Relaxed structures from a DFT study of the bcc W(110) / 3.5 N atoms per nm² / bcc W(110) junction

They can include metastable forms and reference structures, such as a clean host or a free molecule. Learned potentials proposed many of the starting structures, and made any amorphous part.

One of the parted halves (N2W47), relaxed in r2SCAN with the first 16 atoms held:
49
Lattice="7.7624 0 0 2.5875 7.3185 0 0 0 34" pbc="T T F"
W 1.407 0.765 24.435
W 6.582 1.68 24.435
W 3.994 2.595 24.435
W 1.407 3.51 24.435
W 6.582 4.425 24.435
W 3.994 5.339 24.435
W 9.169 6.254 24.435
W 6.582 7.169 24.435
W 5.288 0.765 26.676
W 2.701 1.68 26.676
W 7.876 2.595 26.676
W 5.288 3.51 26.676
W 2.701 4.425 26.676
W 7.876 5.339 26.676
W 5.288 6.254 26.676
W 2.701 7.169 26.676
N 2.944 1.336 14.47
N 7.633 5.681 14.47
W 6.582 7.167 15.38
W 1.375 0.792 15.524
W 3.981 2.635 15.523
W 6.597 4.381 15.523
W 9.203 6.226 15.524
W 6.514 1.63 15.604
W 4.064 5.387 15.604
W 5.284 0.761 17.687
W 2.689 1.696 17.71
W 7.863 2.586 17.677
W 2.714 4.432 17.677
W 7.888 5.322 17.71
W 5.293 6.257 17.687
W 5.289 3.509 17.751
W 2.701 7.168 17.753
W 1.408 3.509 19.936
W 1.405 0.759 19.953
W 6.589 1.685 19.956
W 4 2.595 19.953
W 6.577 4.423 19.953
W 3.988 5.334 19.956
W 9.172 6.259 19.953
W 6.582 7.169 19.958
W 5.286 0.764 22.185
W 2.698 1.684 22.196
W 7.877 2.595 22.182
W 5.288 3.51 22.187
W 2.7 4.424 22.182
W 7.878 5.335 22.196
W 5.29 6.255 22.185
W 2.701 7.169 22.187

One of the parted halves (W40), relaxed in r2SCAN with the first 16 atoms held:
40
Lattice="7.7624 0 0 2.5875 7.3185 0 0 0 34" pbc="T T F"
W 3.881 0 6.5
W 1.294 0.915 6.5
W 6.469 1.83 6.5
W 3.881 2.744 6.5
W 1.294 3.659 6.5
W 6.469 4.574 6.5
W 3.881 5.489 6.5
W 9.056 6.404 6.5
W 0 0 8.741
W 5.175 0.915 8.741
W 2.587 1.83 8.741
W 7.762 2.744 8.741
W 5.175 3.659 8.741
W 2.587 4.574 8.741
W 7.762 5.489 8.741
W 5.175 6.404 8.741
W 3.881 0 10.984
W 1.294 0.915 10.984
W 6.469 1.829 10.984
W 3.881 2.744 10.984
W 1.294 3.659 10.984
W 6.469 4.574 10.984
W 3.881 5.488 10.984
W 9.057 6.403 10.984
W 0.001 0 13.232
W 5.176 0.914 13.232
W 2.588 1.829 13.232
W 7.763 2.744 13.232
W 5.176 3.659 13.232
W 2.588 4.574 13.232
W 7.764 5.489 13.232
W 5.176 6.403 13.232
W 1.294 0.914 15.392
W 6.469 1.829 15.392
W 3.881 2.744 15.392
W 1.294 3.659 15.392
W 6.469 4.574 15.392
W 3.882 5.488 15.392
W 9.057 6.403 15.392
W 6.469 7.318 15.392

One of the parted halves (N2W39), relaxed in r2SCAN with the first 16 atoms held:
41
Lattice="7.7624 0 0 2.5875 7.3185 0 0 0 34" pbc="T T F"
W 1.407 0.765 24.435
W 6.582 1.68 24.435
W 3.994 2.595 24.435
W 1.407 3.51 24.435
W 6.582 4.425 24.435
W 3.994 5.339 24.435
W 9.169 6.254 24.435
W 6.582 7.169 24.435
W 5.288 0.765 26.676
W 2.701 1.68 26.676
W 7.876 2.595 26.676
W 5.288 3.51 26.676
W 2.701 4.425 26.676
W 7.876 5.339 26.676
W 5.288 6.254 26.676
W 2.701 7.169 26.676
N 1.697 0.283 16.708
N 8.704 6.92 16.68
W 2.657 7.106 17.637
W 7.996 5.403 17.71
W 5.132 0.892 17.826
W 2.604 1.655 17.784
W 5.282 3.527 17.835
W 5.328 6.165 17.773
W 2.792 4.397 17.869
W 6.601 1.668 19.906
W 1.405 3.508 19.927
W 6.568 7.164 19.939
W 1.398 0.787 19.979
W 4.003 2.611 19.988
W 6.599 4.394 19.96
W 3.991 5.356 19.958
W 9.15 6.245 19.962
W 5.295 0.772 22.182
W 2.703 1.683 22.197
W 7.876 2.591 22.193
W 5.29 3.513 22.187
W 2.69 4.426 22.196
W 7.873 5.339 22.192
W 5.289 6.256 22.205
W 2.699 7.165 22.204

One of the parted halves (N2W39), relaxed in r2SCAN with the first 16 atoms held:
41
Lattice="7.7624 0 0 2.5875 7.3185 0 0 0 34" pbc="T T F"
W 3.881 0 6.5
W 1.294 0.915 6.5
W 6.469 1.83 6.5
W 3.881 2.744 6.5
W 1.294 3.659 6.5
W 6.469 4.574 6.5
W 3.881 5.489 6.5
W 9.056 6.404 6.5
W 0 0 8.741
W 5.175 0.915 8.741
W 2.587 1.83 8.741
W 7.762 2.744 8.741
W 5.175 3.659 8.741
W 2.587 4.574 8.741
W 7.762 5.489 8.741
W 5.175 6.404 8.741
W 3.881 0 10.978
W 1.292 0.91 10.981
W 6.476 1.835 10.98
W 3.887 2.744 10.981
W 1.294 3.659 10.999
W 6.463 4.575 10.981
W 3.874 5.484 10.979
W 9.058 6.409 10.981
W 0 0 13.179
W 5.17 0.911 13.245
W 2.577 1.844 13.223
W 7.751 2.737 13.247
W 5.175 3.66 13.179
W 2.599 4.582 13.247
W 7.773 5.475 13.223
W 5.18 6.408 13.245
W 6.402 1.783 15.327
W 3.949 5.537 15.327
W 1.26 0.944 15.413
W 3.865 2.787 15.413
W 6.486 4.531 15.413
W 9.09 6.376 15.413
W 3.881 0 15.56
N 2.831 1.488 16.468
N 7.52 5.832 16.468

One of the parted halves (W40), relaxed in r2SCAN with the first 16 atoms held:
40
Lattice="7.7624 0 0 2.5875 7.3185 0 0 0 34" pbc="T T F"
W 1.407 0.765 24.435
W 6.582 1.68 24.435
W 3.994 2.595 24.435
W 1.407 3.51 24.435
W 6.582 4.425 24.435
W 3.994 5.339 24.435
W 9.169 6.254 24.435
W 6.582 7.169 24.435
W 5.288 0.765 26.676
W 2.701 1.68 26.676
W 7.876 2.595 26.676
W 5.288 3.51 26.676
W 2.701 4.425 26.676
W 7.876 5.339 26.676
W 5.288 6.254 26.676
W 2.701 7.169 26.676
W 5.287 0.765 17.785
W 2.7 1.68 17.784
W 7.875 2.595 17.784
W 5.287 3.51 17.785
W 2.7 4.424 17.785
W 7.874 5.339 17.784
W 5.287 6.254 17.784
W 2.699 7.169 17.784
W 1.406 0.765 19.945
W 6.581 1.68 19.944
W 3.994 2.595 19.945
W 1.406 3.51 19.944
W 6.581 4.425 19.944
W 3.994 5.34 19.945
W 9.169 6.254 19.945
W 6.581 7.169 19.944
W 5.288 0.765 22.192
W 2.7 1.68 22.192
W 7.875 2.595 22.192
W 5.288 3.51 22.192
W 2.7 4.424 22.192
W 7.875 5.339 22.192
W 5.288 6.254 22.192
W 2.7 7.169 22.192

One of the parted halves (N2W47), relaxed in r2SCAN with the first 16 atoms held:
49
Lattice="7.7624 0 0 2.5875 7.3185 0 0 0 34" pbc="T T F"
W 1.407 0.765 24.435
W 6.582 1.68 24.435
W 3.994 2.595 24.435
W 1.407 3.51 24.435
W 6.582 4.425 24.435
W 3.994 5.339 24.435
W 9.169 6.254 24.435
W 6.582 7.169 24.435
W 5.288 0.765 26.676
W 2.701 1.68 26.676
W 7.876 2.595 26.676
W 5.288 3.51 26.676
W 2.701 4.425 26.676
W 7.876 5.339 26.676
W 5.288 6.254 26.676
W 2.701 7.169 26.676
N 2.982 1.309 14.455
N 2.587 4.376 15.355
W 1.42 0.8 15.502
W 3.81 2.702 15.501
W 6.677 7.146 15.476
W 6.503 1.639 15.613
W 6.581 4.384 15.576
W 4.24 5.499 15.577
W 9.266 6.143 15.606
W 5.283 0.781 17.676
W 2.679 1.7 17.72
W 7.869 2.574 17.686
W 5.295 3.545 17.71
W 2.697 4.406 17.671
W 7.876 5.321 17.709
W 5.316 6.293 17.741
W 2.693 7.153 17.721
W 6.586 1.69 19.939
W 1.405 3.507 19.939
W 9.174 6.26 19.947
W 1.405 0.763 19.968
W 4.002 2.604 19.956
W 6.579 4.429 19.957
W 3.981 5.337 19.957
W 6.586 7.176 19.965
W 5.288 0.764 22.188
W 2.697 1.684 22.192
W 7.873 2.597 22.187
W 5.287 3.509 22.187
W 2.698 4.426 22.185
W 7.876 5.336 22.195
W 5.29 6.254 22.189
W 2.697 7.17 22.187

One of the parted halves (NW39), relaxed in r2SCAN with the first 16 atoms held:
40
Lattice="7.7624 0 0 2.5875 7.3185 0 0 0 34" pbc="T T F"
W 3.881 0 6.5
W 1.294 0.915 6.5
W 6.469 1.83 6.5
W 3.881 2.744 6.5
W 1.294 3.659 6.5
W 6.469 4.574 6.5
W 3.881 5.489 6.5
W 9.056 6.404 6.5
W 0 0 8.741
W 5.175 0.915 8.741
W 2.587 1.83 8.741
W 7.762 2.744 8.741
W 5.175 3.659 8.741
W 2.587 4.574 8.741
W 7.762 5.489 8.741
W 5.175 6.404 8.741
W 3.881 0 10.976
W 1.296 0.91 10.986
W 6.478 1.832 10.986
W 3.884 2.74 10.986
W 9.055 3.661 10.99
W 6.463 4.572 10.975
W 3.877 5.481 10.986
W 9.059 6.407 10.974
W 0.017 0.006 13.207
W 5.183 0.902 13.225
W 2.572 1.85 13.235
W 7.753 2.751 13.249
W 5.162 3.643 13.208
W 2.585 4.585 13.249
W 7.777 5.467 13.216
W 5.184 6.393 13.225
W 1.249 0.884 15.344
W 6.416 1.784 15.336
W 3.921 2.774 15.342
W 3.941 5.522 15.335
W 3.845 0.048 15.419
W 6.493 4.585 15.424
W 9.035 6.384 15.428
N 7.504 5.851 16.491

One of the parted halves (NW40), relaxed in r2SCAN with the first 16 atoms held:
41
Lattice="7.7624 0 0 2.5875 7.3185 0 0 0 34" pbc="T T F"
W 1.407 0.765 24.435
W 6.582 1.68 24.435
W 3.994 2.595 24.435
W 1.407 3.51 24.435
W 6.582 4.425 24.435
W 3.994 5.339 24.435
W 9.169 6.254 24.435
W 6.582 7.169 24.435
W 5.288 0.765 26.676
W 2.701 1.68 26.676
W 7.876 2.595 26.676
W 5.288 3.51 26.676
W 2.701 4.425 26.676
W 7.876 5.339 26.676
W 5.288 6.254 26.676
W 2.701 7.169 26.676
N 4.275 4.943 16.625
W 5.315 3.471 17.729
W 2.718 4.426 17.718
W 5.279 6.241 17.718
W 5.276 0.768 17.782
W 2.706 1.681 17.796
W 7.874 2.603 17.783
W 7.875 5.337 17.798
W 2.658 7.235 17.789
W 1.415 0.761 19.935
W 6.578 1.683 19.944
W 3.986 2.6 19.934
W 6.578 4.433 19.935
W 3.995 5.339 19.948
W 9.171 6.246 19.935
W 1.39 3.502 19.969
W 6.595 7.181 19.969
W 5.29 0.763 22.186
W 2.701 1.681 22.199
W 7.876 2.593 22.187
W 5.289 3.509 22.192
W 2.697 4.423 22.191
W 7.875 5.339 22.2
W 5.29 6.258 22.192
W 2.702 7.167 22.19
